Relaxed structures from a DFT study of Fe on C's site in SiC (P63mc); 4H polytype, quasi-cubic (k) C site, Fe relaxed off the site

They can include metastable forms, forms that only their symmetry keeps from distorting, and reference structures, such as a clean host or a free molecule. Many lattices were held, and may come from another functional.

A supercell with the defect (35 C, 1 Fe and 36 Si atoms, charge +2, net moment 2 μB), relaxed in r2SCAN:
72
Lattice="9.228 0 0 4.614 7.9917 0 0 0 10.0714" pbc="T T T"
Si 4.605 2.657 0.004
Fe 0.798 0.461 1.513
C 3.071 0.001 1.888
C 6.192 0.021 1.868
C 1.538 2.657 1.886
C 4.603 2.656 1.89
C 7.653 2.692 1.88
C 6.158 5.279 1.879
C 9.241 5.334 1.882
C 3.115 5.351 1.87
Si 6.138 1.784 2.527
Si 4.614 4.422 2.527
Si 7.705 4.449 2.525
Si 10.787 4.478 2.522
Si 9.274 7.102 2.522
Si 12.401 7.159 2.472
Si 3.092 1.784 2.555
Si 9.152 2.038 2.683
Si 6.341 6.906 2.681
C 3.074 1.774 4.431
C 6.154 1.784 4.413
C 4.623 4.437 4.413
C 7.7 4.445 4.41
C 10.779 4.449 4.405
C 9.243 7.108 4.404
C 12.341 7.124 4.378
C 9.225 1.812 4.487
C 6.182 7.082 4.487
Si 0.009 0.005 5.037
Si 6.168 0.005 5.014
Si 4.617 2.665 5.047
Si 3.089 5.337 5.013
Si 9.239 5.333 5.038
Si 3.108 0.007 5.065
Si 1.561 2.687 5.067
Si 7.663 2.687 5.069
Si 6.159 5.292 5.07
C 4.611 2.661 6.93
C 7.678 2.678 6.932
C 10.764 2.665 6.944
C 6.159 5.309 6.933
C 9.228 5.327 6.919
C 12.294 5.321 6.897
C 7.691 7.988 6.942
C 10.757 7.984 6.898
C 13.836 7.987 6.928
Si 1.541 0.888 7.533
Si 7.654 0.901 7.495
Si 4.608 6.176 7.495
Si 10.765 6.214 7.539
Si 4.615 0.888 7.552
Si 6.14 3.544 7.571
Si 3.078 3.551 7.552
Si 9.222 3.557 7.553
Si 7.693 6.206 7.553
C 4.603 0.885 9.446
C 7.627 0.908 9.389
C 3.07 3.543 9.447
C 9.217 3.552 9.446
C 4.6 6.15 9.389
C 7.686 6.204 9.446
C 10.764 6.213 9.437
C 1.525 0.879 9.469
C 6.143 3.545 9.46
Si 13.741 7.932 9.693
Si 10.754 2.691 10.049
Si 7.708 7.965 10.049
Si 7.686 2.67 10.059
Si 6.156 5.319 10.058
Si 9.23 5.328 10.063
Si 12.288 5.312 10.057
Si 10.745 7.985 10.056

A supercell with the defect (127 C, 1 Fe and 128 Si atoms, charge +2, net moment 2 μB), relaxed in r2SCAN:
256
Lattice="12.304 0 0 6.152 10.6556 0 0 0 20.1428" pbc="T T T"
Si 4.606 2.659 -0.001
Fe 0.801 0.463 1.517
C 3.055 0 1.884
C 6.161 0.002 1.883
C 9.271 0.025 1.868
C 1.528 2.647 1.885
C 4.606 2.659 1.89
C 7.68 2.665 1.884
C 10.719 2.715 1.883
C 3.082 5.335 1.884
C 6.148 5.318 1.884
C 9.221 5.323 1.881
C 12.303 5.334 1.887
C 7.711 7.925 1.883
C 4.657 8.016 1.868
C 10.771 7.987 1.887
C 13.859 8.001 1.88
Si 6.151 1.778 2.524
Si 9.211 1.792 2.526
Si 4.615 4.439 2.524
Si 7.685 4.437 2.523
Si 10.748 4.485 2.527
Si 13.845 4.472 2.53
Si 6.157 7.081 2.527
Si 9.257 7.065 2.528
Si 12.323 7.115 2.523
Si 15.399 7.128 2.519
Si 10.795 9.754 2.531
Si 13.872 9.771 2.519
Si 17.011 9.822 2.476
Si 3.093 1.786 2.555
Si 12.213 2.041 2.681
Si 7.874 9.556 2.681
C 3.077 1.777 4.43
C 6.156 1.78 4.413
C 9.234 1.789 4.414
C 4.62 4.442 4.413
C 7.696 4.444 4.413
C 10.771 4.452 4.417
C 13.853 4.451 4.414
C 6.166 7.103 4.415
C 9.24 7.102 4.417
C 12.319 7.113 4.411
C 15.399 7.119 4.406
C 10.781 9.772 4.414
C 13.865 9.777 4.406
C 16.96 9.792 4.382
C 12.301 1.817 4.487
C 7.723 9.745 4.487
Si 6.172 0.006 5.042
Si 9.248 0.011 5.03
Si 7.69 2.67 5.046
Si 3.091 5.342 5.042
Si 6.157 5.325 5.046
Si 12.311 5.34 5.048
Si 4.633 8.004 5.03
Si 10.78 7.992 5.048
Si 13.858 8.001 5.04
Si 0.013 0.007 5.057
Si 3.111 0.008 5.077
Si 1.562 2.691 5.077
Si 4.625 2.671 5.051
Si 10.739 2.692 5.086
Si 9.228 5.328 5.052
Si 7.7 7.955 5.087
C 0.012 0.007 6.929
C 3.089 0.003 6.942
C 6.161 0.002 6.923
C 9.242 0.003 6.915
C 1.547 2.673 6.942
C 4.619 2.667 6.929
C 7.694 2.667 6.927
C 10.764 2.674 6.948
C 3.082 5.335 6.923
C 6.156 5.329 6.927
C 9.231 5.329 6.931
C 12.309 5.332 6.926
C 4.624 8.002 6.915
C 7.697 7.985 6.948
C 10.773 7.994 6.926
C 13.85 7.997 6.92
Si 1.548 0.893 7.57
Si 4.627 0.892 7.568
Si 7.698 0.889 7.556
Si 10.77 0.89 7.565
Si 3.086 3.56 7.568
Si 6.155 3.553 7.563
Si 9.223 3.556 7.573
Si 12.307 3.56 7.57
Si 4.619 6.222 7.556
Si 7.692 6.209 7.573
Si 10.769 6.217 7.563
Si 13.848 6.221 7.558
Si 6.156 8.882 7.565
Si 9.237 8.878 7.57
Si 12.311 8.882 7.558
Si 15.387 8.883 7.554
C 7.692 0.886 9.446
C 4.614 6.217 9.446
C 13.842 6.216 9.447
C 12.304 8.879 9.447
C 15.381 8.88 9.444
C 1.539 0.888 9.454
C 4.616 0.888 9.453
C 10.767 0.887 9.451
C 3.078 3.553 9.453
C 6.151 3.551 9.451
C 9.225 3.552 9.456
C 12.304 3.553 9.454
C 7.689 6.212 9.456
C 10.765 6.215 9.451
C 6.152 8.88 9.451
C 9.229 8.878 9.454
Si 0.001 0 10.075
Si 3.079 0 10.076
Si 6.154 -0.001 10.073
Si 1.54 2.666 10.076
Si 4.615 2.664 10.077
Si 7.688 2.662 10.075
Si 10.766 2.664 10.075
Si 3.077 5.33 10.073
Si 6.15 5.326 10.075
Si 9.228 5.327 10.077
Si 12.305 5.33 10.074
Si 4.613 7.992 10.071
Si 7.69 7.991 10.075
Si 10.769 7.991 10.074
Si 13.843 7.992 10.069
Si 15.38 10.654 10.071
C 3.074 -0.001 11.961
C 1.536 2.663 11.961
C 4.611 2.662 11.962
C 7.686 2.662 11.959
C 10.764 2.663 11.959
C 6.148 5.325 11.959
C 9.226 5.326 11.96
C 12.303 5.327 11.959
C 15.378 5.326 11.958
C 7.688 7.99 11.959
C 10.765 7.991 11.959
C 13.84 7.99 11.955
C 16.915 7.99 11.956
C 12.301 10.654 11.958
C 15.377 10.654 11.956
C 18.454 10.654 11.959
Si 3.074 1.775 12.587
Si 6.15 1.775 12.587
Si 9.224 1.775 12.582
Si 12.302 1.775 12.584
Si 4.611 4.439 12.587
Si 7.688 4.439 12.586
Si 10.765 4.441 12.583
Si 13.84 4.439 12.586
Si 6.15 7.101 12.582
Si 9.228 7.102 12.583
Si 12.303 7.103 12.585
Si 15.376 7.102 12.582
Si 7.688 9.766 12.584
Si 10.765 9.767 12.586
Si 13.838 9.765 12.582
Si 16.915 9.766 12.58
C 3.072 1.774 14.484
C 6.147 1.774 14.482
C 9.223 1.775 14.477
C 12.299 1.774 14.481
C 4.61 4.438 14.482
C 7.687 4.438 14.481
C 10.763 4.442 14.477
C 13.837 4.437 14.483
C 6.148 7.1 14.477
C 9.228 7.101 14.477
C 12.301 7.102 14.48
C 15.372 7.099 14.475
C 7.686 9.765 14.481
C 10.761 9.766 14.483
C 13.833 9.764 14.475
C 16.911 9.764 14.476
Si 4.609 2.662 15.1
Si 7.683 2.662 15.097
Si 10.758 2.668 15.084
Si 13.836 2.661 15.095
Si 6.147 5.323 15.097
Si 9.223 5.325 15.096
Si 12.299 5.327 15.097
Si 15.374 5.324 15.098
Si 7.689 7.983 15.084
Si 10.762 7.988 15.097
Si 13.835 7.988 15.096
Si 16.907 7.983 15.083
Si 9.222 10.653 15.095
Si 12.297 10.653 15.098
Si 15.367 10.651 15.083
Si 18.447 10.651 15.082
C 4.605 2.659 16.994
C 7.68 2.66 16.99
C 10.754 2.673 16.975
C 13.831 2.658 16.997
C 6.144 5.321 16.99
C 9.222 5.324 16.99
C 12.297 5.325 16.99
C 15.369 5.32 16.991
C 7.692 7.977 16.975
C 10.76 7.987 16.99
C 13.833 7.987 16.989
C 16.899 7.976 16.972
C 9.217 10.649 16.997
C 15.357 10.647 16.972
C 18.438 10.645 16.993
C 12.292 10.65 16.991
Si 1.531 0.884 17.585
Si 4.607 0.885 17.616
Si 7.673 0.885 17.612
Si 10.721 0.902 17.553
Si 3.07 3.548 17.616
Si 6.142 3.546 17.618
Si 9.213 3.551 17.612
Si 12.29 3.554 17.609
Si 4.603 6.202 17.612
Si 7.682 6.203 17.612
Si 10.758 6.211 17.616
Si 13.834 6.212 17.616
Si 6.141 8.833 17.553
Si 9.223 8.866 17.609
Si 12.296 8.874 17.616
Si 15.368 8.873 17.606
C 1.523 0.879 19.533
C 4.604 0.882 19.518
C 7.673 0.884 19.511
C 10.702 0.911 19.457
C 3.066 3.545 19.518
C 6.139 3.544 19.517
C 9.216 3.548 19.513
C 12.288 3.553 19.512
C 4.603 6.202 19.511
C 7.681 6.206 19.513
C 10.757 6.21 19.516
C 13.835 6.212 19.515
C 6.14 8.811 19.457
C 9.221 8.865 19.512
C 12.297 8.874 19.515
C 15.376 8.877 19.508
Si 18.355 10.597 19.762
Si 7.678 2.66 20.137
Si 10.754 2.678 20.128
Si 13.826 2.694 20.115
Si 6.143 5.319 20.137
Si 9.221 5.323 20.134
Si 12.297 5.335 20.137
Si 15.372 5.326 20.136
Si 7.697 7.973 20.128
Si 10.769 7.982 20.137
Si 13.839 7.989 20.133
Si 16.901 7.97 20.125
Si 9.246 10.627 20.115
Si 12.299 10.649 20.136
Si 15.353 10.651 20.124

A supercell with the defect (35 C, 1 Fe and 36 Si atoms, charge +2, net moment 2 μB), relaxed in HSE06 with r2SCAN's correction to the forces for the k-mesh:
72
Lattice="9.2062 0 0 4.6031 7.9728 0 0 0 10.0483" pbc="T T T"
Si 4.586 2.647 0.001
Fe 0.791 0.458 1.501
C 6.176 0.019 1.861
C 4.587 2.647 1.883
C 10.734 2.649 1.88
C 7.631 2.683 1.872
C 3.104 5.339 1.863
C 6.139 5.265 1.87
C 9.215 5.32 1.874
C 7.661 7.97 1.882
Si 3.081 1.779 2.546
Si 6.122 1.78 2.518
Si 4.601 4.412 2.518
Si 7.686 4.439 2.514
Si 10.762 4.468 2.512
Si 9.252 7.086 2.512
Si 12.375 7.145 2.463
Si 9.13 2.041 2.677
Si 6.329 6.887 2.675
C 3.069 1.774 4.418
C 6.142 1.784 4.399
C 4.614 4.431 4.399
C 7.684 4.439 4.395
C 10.755 4.443 4.39
C 9.223 7.096 4.39
C 12.314 7.112 4.364
C 9.206 1.811 4.476
C 6.169 7.07 4.475
Si 0.008 0.006 5.025
Si 6.152 0.007 4.998
Si 4.605 2.66 5.032
Si 3.08 5.327 4.997
Si 9.216 5.323 5.022
Si 3.101 0.008 5.051
Si 1.556 2.683 5.052
Si 7.644 2.683 5.054
Si 6.143 5.281 5.055
C 4.597 2.653 6.911
C 7.657 2.671 6.913
C 10.736 2.658 6.925
C 6.142 5.294 6.914
C 9.203 5.313 6.9
C 12.261 5.307 6.877
C 7.67 7.968 6.923
C 10.727 7.964 6.878
C 13.8 7.967 6.914
Si 1.533 0.884 7.513
Si 4.598 0.882 7.532
Si 7.627 0.897 7.474
Si 3.064 3.54 7.532
Si 9.194 3.546 7.532
Si 4.591 6.155 7.474
Si 7.669 6.188 7.533
Si 10.733 6.196 7.518
Si 6.119 3.531 7.552
C 1.51 0.87 9.44
C 4.582 0.877 9.422
C 7.599 0.9 9.364
C 3.052 3.528 9.422
C 6.117 3.53 9.436
C 9.185 3.538 9.421
C 4.58 6.128 9.364
C 7.658 6.183 9.421
C 10.729 6.192 9.412
Si 13.704 7.911 9.647
Si 7.661 2.661 10.032
Si 10.721 2.68 10.023
Si 6.135 5.303 10.031
Si 9.201 5.312 10.036
Si 12.252 5.296 10.031
Si 7.682 7.943 10.024
Si 10.713 7.962 10.031

A supercell with the defect (35 C, 1 Fe and 36 Si atoms, charge +2, net moment 2 μB), relaxed in PBEsol with r2SCAN's correction to the forces for the k-mesh:
72
Lattice="9.2371 0 0 4.6185 7.9995 0 0 0 10.0796" pbc="T T T"
Fe 1.233 0.711 1.42
C 3.099 0.001 1.875
C 6.175 0.015 1.865
C 1.551 2.682 1.875
C 4.609 2.66 1.88
C 7.649 2.684 1.88
C 3.101 5.339 1.865
C 6.15 5.281 1.88
C 9.231 5.329 1.878
Si 6.14 1.787 2.53
Si 4.617 4.424 2.53
Si 7.699 4.445 2.535
Si 10.768 4.465 2.521
Si 9.251 7.093 2.521
Si 12.268 7.083 2.527
Si 3.126 1.805 2.584
Si 9.147 1.935 2.623
Si 6.249 6.954 2.623
C 3.076 1.779 4.442
C 6.154 1.786 4.414
C 4.622 4.441 4.414
C 7.7 4.448 4.418
C 10.782 4.452 4.403
C 9.244 7.115 4.403
C 12.338 7.126 4.388
C 9.223 1.802 4.459
C 6.17 7.09 4.459
Si 0.007 0.006 5.039
Si 6.155 0.011 5.027
Si 3.085 5.328 5.027
Si 9.236 5.334 5.039
Si 4.618 2.668 5.055
Si 7.671 2.681 5.068
Si 10.778 2.681 5.056
Si 6.156 5.306 5.068
Si 7.709 7.997 5.056
C 4.611 2.661 6.932
C 7.679 2.666 6.939
C 10.765 2.663 6.937
C 6.149 5.316 6.939
C 9.228 5.327 6.92
C 12.302 5.329 6.907
C 7.689 7.99 6.937
C 10.767 7.988 6.907
C 13.843 7.992 6.921
Si 1.525 0.879 7.537
Si 4.613 0.883 7.544
Si 7.673 0.883 7.527
Si 3.072 3.551 7.544
Si 9.218 3.552 7.55
Si 4.602 6.201 7.527
Si 7.687 6.205 7.55
Si 10.763 6.212 7.542
Si 6.141 3.544 7.574
C 1.553 0.895 9.444
C 4.615 0.883 9.44
C 7.655 0.882 9.422
C 3.073 3.553 9.44
C 9.207 3.551 9.445
C 4.592 6.186 9.422
C 7.68 6.196 9.445
C 10.757 6.209 9.442
C 6.14 3.544 9.464
Si 13.778 7.955 9.935
Si 10.758 2.714 10.012
Si 7.73 7.96 10.012
Si 4.606 2.659 10.068
Si 7.683 2.657 10.069
Si 6.142 5.325 10.069
Si 9.224 5.325 10.066
Si 12.296 5.325 10.05
Si 10.759 7.986 10.05
